Relaxed structures from a DFT study of MoHOCl2 adsorbed on Mo(110)

They can include metastable forms and reference structures, such as a clean host or a free molecule. Learned potentials proposed many of the starting structures, and made any amorphous part.

A slab (Cl2HMo65O), relaxed in rev-vdW-DF2 with the first 32 atoms held:
69
Lattice="10.9074 0 0 -3.6358 10.2836 0 0 0 22.5" pbc="T T F"
Mo 0 0 6
Mo 2.727 0 6
Mo 5.454 0 6
Mo 8.181 0 6
Mo -0.909 2.571 6
Mo 1.818 2.571 6
Mo 4.545 2.571 6
Mo 7.272 2.571 6
Mo -1.818 5.142 6
Mo 0.909 5.142 6
Mo 3.636 5.142 6
Mo 6.363 5.142 6
Mo -2.727 7.713 6
Mo 0 7.713 6
Mo 2.727 7.713 6
Mo 5.454 7.713 6
Mo 0.909 1.285 8.226
Mo 3.636 1.285 8.226
Mo 6.363 1.285 8.226
Mo 9.089 1.285 8.226
Mo 0 3.856 8.226
Mo 2.727 3.856 8.226
Mo 5.454 3.856 8.226
Mo 8.181 3.856 8.226
Mo -0.909 6.427 8.226
Mo 1.818 6.427 8.226
Mo 4.545 6.427 8.226
Mo 7.272 6.427 8.226
Mo -1.818 8.998 8.226
Mo 0.909 8.998 8.226
Mo 3.636 8.998 8.226
Mo 6.363 8.998 8.226
Mo 5.462 0.043 10.448
Mo 4.553 2.59 10.441
Mo 5.451 7.71 10.444
Mo 8.174 7.686 10.439
Mo 2.759 0.009 10.463
Mo 8.183 0.008 10.468
Mo -0.904 2.571 10.46
Mo 1.844 2.557 10.475
Mo 7.282 2.594 10.461
Mo 6.362 5.141 10.466
Mo 9.079 5.128 10.455
Mo 0.896 5.152 10.486
Mo 3.622 5.153 10.467
Mo -0.03 7.697 10.467
Mo 2.735 7.71 10.459
Mo -3.625 10.274 10.461
Mo 0.853 1.296 12.582
Mo 6.296 1.316 12.605
Mo 9.099 1.282 12.59
Mo 2.725 3.838 12.606
Mo 5.432 3.821 12.601
Mo -0.015 3.852 12.586
Mo 8.174 3.857 12.598
Mo 4.498 6.423 12.616
Mo 7.268 6.423 12.568
Mo 3.734 8.931 12.63
Mo 0.997 9.028 12.552
Mo 6.323 8.997 12.61
Mo -0.915 6.441 12.691
Mo 1.834 6.385 12.674
Mo -1.89 8.968 12.661
Mo 3.548 1.35 12.924
H -2.114 8.901 14.563
Mo -0.319 9.231 14.573
Cl 2.514 9.855 14.584
O 3.422 0.859 14.764
Cl 0.325 6.734 14.918

A slab (Cl2HMo65O), relaxed in rev-vdW-DF2 with the first 32 atoms held:
69
Lattice="10.9074 0 0 -3.6358 10.2836 0 0 0 22.5" pbc="T T F"
Mo 0 0 6
Mo 2.727 0 6
Mo 5.454 0 6
Mo 8.181 0 6
Mo -0.909 2.571 6
Mo 1.818 2.571 6
Mo 4.545 2.571 6
Mo 7.272 2.571 6
Mo -1.818 5.142 6
Mo 0.909 5.142 6
Mo 3.636 5.142 6
Mo 6.363 5.142 6
Mo -2.727 7.713 6
Mo 0 7.713 6
Mo 2.727 7.713 6
Mo 5.454 7.713 6
Mo 0.909 1.285 8.226
Mo 3.636 1.285 8.226
Mo 6.363 1.285 8.226
Mo 9.089 1.285 8.226
Mo 0 3.856 8.226
Mo 2.727 3.856 8.226
Mo 5.454 3.856 8.226
Mo 8.181 3.856 8.226
Mo -0.909 6.427 8.226
Mo 1.818 6.427 8.226
Mo 4.545 6.427 8.226
Mo 7.272 6.427 8.226
Mo -1.818 8.998 8.226
Mo 0.909 8.998 8.226
Mo 3.636 8.998 8.226
Mo 6.363 8.998 8.226
Mo -0.891 2.601 10.435
Mo 1.831 2.587 10.445
Mo -1.818 5.157 10.447
Mo 2.717 7.681 10.444
Mo 0 0.014 10.467
Mo 2.715 0.007 10.468
Mo 4.548 2.57 10.457
Mo 7.285 2.576 10.471
Mo 0.916 5.138 10.473
Mo 3.651 5.128 10.462
Mo 6.37 5.133 10.476
Mo -0.011 7.716 10.457
Mo 5.433 7.698 10.488
Mo 8.173 7.725 10.478
Mo 1.812 10.282 10.454
Mo 4.556 10.262 10.457
Mo 0.904 1.292 12.634
Mo 3.659 1.28 12.589
Mo 6.306 1.272 12.626
Mo 9.102 1.328 12.627
Mo 0.033 3.837 12.557
Mo 2.77 3.874 12.616
Mo 5.426 3.891 12.609
Mo 7.361 6.326 12.594
Mo -0.908 6.431 12.617
Mo 1.824 6.425 12.567
Mo 0.874 8.995 12.603
Mo 3.55 8.987 12.648
Mo 8.161 3.837 12.703
Mo 4.605 6.46 12.711
Mo -1.79 8.933 12.651
Mo 6.384 8.962 12.703
O 4.911 8.172 14.022
H 2.928 10.238 14.144
Mo 4.752 10.25 14.481
Cl -2.964 9.917 14.659
Cl 8.502 2.453 14.961

A slab (Cl2HMo65O), relaxed in rev-vdW-DF2 with the first 32 atoms held:
69
Lattice="10.9074 0 0 -3.6358 10.2836 0 0 0 22.5" pbc="T T F"
Mo 0 0 6
Mo 2.727 0 6
Mo 5.454 0 6
Mo 8.181 0 6
Mo -0.909 2.571 6
Mo 1.818 2.571 6
Mo 4.545 2.571 6
Mo 7.272 2.571 6
Mo -1.818 5.142 6
Mo 0.909 5.142 6
Mo 3.636 5.142 6
Mo 6.363 5.142 6
Mo -2.727 7.713 6
Mo 0 7.713 6
Mo 2.727 7.713 6
Mo 5.454 7.713 6
Mo 0.909 1.285 8.226
Mo 3.636 1.285 8.226
Mo 6.363 1.285 8.226
Mo 9.089 1.285 8.226
Mo 0 3.856 8.226
Mo 2.727 3.856 8.226
Mo 5.454 3.856 8.226
Mo 8.181 3.856 8.226
Mo -0.909 6.427 8.226
Mo 1.818 6.427 8.226
Mo 4.545 6.427 8.226
Mo 7.272 6.427 8.226
Mo -1.818 8.998 8.226
Mo 0.909 8.998 8.226
Mo 3.636 8.998 8.226
Mo 6.363 8.998 8.226
Mo 5.474 0.057 10.426
Mo 2.742 7.703 10.44
Mo 5.449 7.713 10.447
Mo 8.171 7.678 10.441
Mo 0.001 0.016 10.457
Mo 2.741 0.01 10.465
Mo 8.18 0.013 10.458
Mo -0.902 2.579 10.459
Mo 1.839 2.553 10.483
Mo 4.562 2.576 10.467
Mo 7.296 2.589 10.468
Mo -1.813 5.129 10.468
Mo 3.632 5.139 10.451
Mo 6.362 5.137 10.473
Mo 0.901 5.154 10.496
Mo -0.025 7.685 10.478
Mo 1.006 8.973 12.494
Mo 6.364 1.226 12.643
Mo 9.095 1.285 12.61
Mo 0.015 3.834 12.591
Mo 2.749 3.831 12.611
Mo 5.444 3.859 12.579
Mo 8.206 3.864 12.604
Mo 4.518 6.43 12.618
Mo 7.293 6.436 12.578
Mo -1.967 9.027 12.632
Mo 3.698 8.969 12.6
Mo 6.3 8.989 12.596
Mo 0.842 1.314 12.659
Mo 1.912 6.357 12.681
Mo 3.631 1.327 12.776
Mo -0.912 6.516 12.79
O 2.179 0.323 13.971
H -1.748 7.755 14.132
Mo -0.237 8.902 14.458
Cl 4.956 0.85 14.899
Cl 0.657 6.587 14.897

A slab (Cl2HMo65O), relaxed in rev-vdW-DF2 with the first 32 atoms held:
69
Lattice="10.9074 0 0 -3.6358 10.2836 0 0 0 22.5" pbc="T T F"
Mo 0 0 6
Mo 2.727 0 6
Mo 5.454 0 6
Mo 8.181 0 6
Mo -0.909 2.571 6
Mo 1.818 2.571 6
Mo 4.545 2.571 6
Mo 7.272 2.571 6
Mo -1.818 5.142 6
Mo 0.909 5.142 6
Mo 3.636 5.142 6
Mo 6.363 5.142 6
Mo -2.727 7.713 6
Mo 0 7.713 6
Mo 2.727 7.713 6
Mo 5.454 7.713 6
Mo 0.909 1.285 8.226
Mo 3.636 1.285 8.226
Mo 6.363 1.285 8.226
Mo 9.089 1.285 8.226
Mo 0 3.856 8.226
Mo 2.727 3.856 8.226
Mo 5.454 3.856 8.226
Mo 8.181 3.856 8.226
Mo -0.909 6.427 8.226
Mo 1.818 6.427 8.226
Mo 4.545 6.427 8.226
Mo 7.272 6.427 8.226
Mo -1.818 8.998 8.226
Mo 0.909 8.998 8.226
Mo 3.636 8.998 8.226
Mo 6.363 8.998 8.226
Mo -0.903 2.595 10.437
Mo 1.838 2.612 10.419
Mo 4.564 2.562 10.448
Mo 5.436 7.695 10.446
Mo 2.731 0.011 10.474
Mo 5.464 0.001 10.487
Mo 7.277 2.556 10.478
Mo -1.801 5.126 10.473
Mo 3.646 5.144 10.471
Mo 6.368 5.135 10.471
Mo 0.904 5.157 10.458
Mo -2.726 7.707 10.476
Mo -0.008 7.716 10.473
Mo 2.724 7.695 10.45
Mo 4.546 10.272 10.491
Mo 7.263 10.281 10.455
Mo 0.882 1.358 12.495
Mo 2.748 3.873 12.538
Mo 5.453 3.833 12.615
Mo 8.176 3.832 12.586
Mo -0.91 6.432 12.624
Mo 1.827 6.423 12.616
Mo 7.297 6.41 12.604
Mo 4.563 6.461 12.594
Mo 0.957 8.92 12.578
Mo 3.624 1.223 12.686
Mo 9.084 1.228 12.672
Mo 6.226 1.331 12.67
Mo -0.035 3.836 12.725
Mo 3.704 8.97 12.665
Mo 6.391 8.969 12.673
Mo -1.727 8.949 12.758
O 2.069 0.416 13.977
H 7.503 8.68 14.239
Mo 0.038 0.274 14.483
Cl 7.532 0.396 14.596
Cl -0.115 2.75 15.105

A slab (Cl2HMo65O), relaxed in rev-vdW-DF2 with the first 32 atoms held:
69
Lattice="10.9074 0 0 -3.6358 10.2836 0 0 0 22.5" pbc="T T F"
Mo 0 0 6
Mo 2.727 0 6
Mo 5.454 0 6
Mo 8.181 0 6
Mo -0.909 2.571 6
Mo 1.818 2.571 6
Mo 4.545 2.571 6
Mo 7.272 2.571 6
Mo -1.818 5.142 6
Mo 0.909 5.142 6
Mo 3.636 5.142 6
Mo 6.363 5.142 6
Mo -2.727 7.713 6
Mo 0 7.713 6
Mo 2.727 7.713 6
Mo 5.454 7.713 6
Mo 0.909 1.285 8.226
Mo 3.636 1.285 8.226
Mo 6.363 1.285 8.226
Mo 9.089 1.285 8.226
Mo 0 3.856 8.226
Mo 2.727 3.856 8.226
Mo 5.454 3.856 8.226
Mo 8.181 3.856 8.226
Mo -0.909 6.427 8.226
Mo 1.818 6.427 8.226
Mo 4.545 6.427 8.226
Mo 7.272 6.427 8.226
Mo -1.818 8.998 8.226
Mo 0.909 8.998 8.226
Mo 3.636 8.998 8.226
Mo 6.363 8.998 8.226
Mo 1.815 2.533 10.444
Mo 6.379 5.152 10.435
Mo 0 7.696 10.443
Mo 8.182 0.006 10.462
Mo -0.897 2.558 10.483
Mo 4.54 2.597 10.486
Mo 7.252 2.601 10.487
Mo -1.818 5.14 10.455
Mo 0.903 5.143 10.453
Mo 3.676 5.144 10.454
Mo 2.722 7.718 10.456
Mo 5.457 7.723 10.467
Mo 8.179 7.713 10.468
Mo -0.92 10.27 10.451
Mo 1.821 10.28 10.462
Mo 7.265 10.28 10.454
Mo 3.629 1.248 12.594
Mo 6.423 1.221 12.607
Mo 9.115 1.269 12.605
Mo -0.049 3.888 12.569
Mo 2.656 3.925 12.614
Mo 8.133 3.866 12.617
Mo -0.917 6.42 12.614
Mo 4.565 6.422 12.56
Mo 7.269 6.389 12.59
Mo 1.781 6.492 12.605
Mo -1.839 8.986 12.555
Mo 0.954 8.96 12.63
Mo 3.691 8.97 12.603
Mo 6.358 9.001 12.611
Mo 0.917 1.292 12.777
Mo 5.47 3.848 12.963
H 2.378 4.303 14.45
Cl 4.846 0.427 14.643
Mo 3.269 2.684 14.596
O 4.99 3.596 14.766
Cl 1.201 1.512 15.278

A slab (Cl2HMo65O), relaxed in rev-vdW-DF2 with the first 32 atoms held:
69
Lattice="10.9074 0 0 -3.6358 10.2836 0 0 0 22.5" pbc="T T F"
Mo 0 0 6
Mo 2.727 0 6
Mo 5.454 0 6
Mo 8.181 0 6
Mo -0.909 2.571 6
Mo 1.818 2.571 6
Mo 4.545 2.571 6
Mo 7.272 2.571 6
Mo -1.818 5.142 6
Mo 0.909 5.142 6
Mo 3.636 5.142 6
Mo 6.363 5.142 6
Mo -2.727 7.713 6
Mo 0 7.713 6
Mo 2.727 7.713 6
Mo 5.454 7.713 6
Mo 0.909 1.285 8.226
Mo 3.636 1.285 8.226
Mo 6.363 1.285 8.226
Mo 9.089 1.285 8.226
Mo 0 3.856 8.226
Mo 2.727 3.856 8.226
Mo 5.454 3.856 8.226
Mo 8.181 3.856 8.226
Mo -0.909 6.427 8.226
Mo 1.818 6.427 8.226
Mo 4.545 6.427 8.226
Mo 7.272 6.427 8.226
Mo -1.818 8.998 8.226
Mo 0.909 8.998 8.226
Mo 3.636 8.998 8.226
Mo 6.363 8.998 8.226
Mo 2.731 0.038 10.438
Mo 5.463 0.001 10.444
Mo 6.338 5.127 10.437
Mo 5.43 7.674 10.431
Mo 0.022 0.02 10.487
Mo 8.173 -0.001 10.466
Mo -0.899 2.56 10.495
Mo 1.815 2.588 10.465
Mo 4.545 2.569 10.47
Mo 7.274 2.569 10.455
Mo 0.903 5.141 10.465
Mo 3.624 5.116 10.467
Mo 9.072 5.156 10.477
Mo 0.002 7.701 10.45
Mo 2.729 7.705 10.471
Mo 8.156 7.705 10.462
Mo 3.618 1.276 12.585
Mo 6.396 1.288 12.616
Mo 2.71 3.846 12.595
Mo -0.018 3.885 12.591
Mo 5.48 3.898 12.608
Mo 8.156 3.906 12.605
Mo 1.778 6.429 12.6
Mo 4.62 6.405 12.607
Mo -1.671 8.964 12.622
Mo 0.978 8.996 12.602
Mo 6.265 9.009 12.584
Mo 9.001 1.371 12.67
Mo -0.827 6.412 12.674
Mo 7.344 6.439 12.706
Mo 3.54 9.04 12.659
Mo 0.922 1.191 12.792
O -2.27 7.42 13.989
H 1.963 0.069 14.07
Mo -3.27 9.33 14.475
Cl 4.701 8.04 14.63
Cl 10.335 1.312 14.891
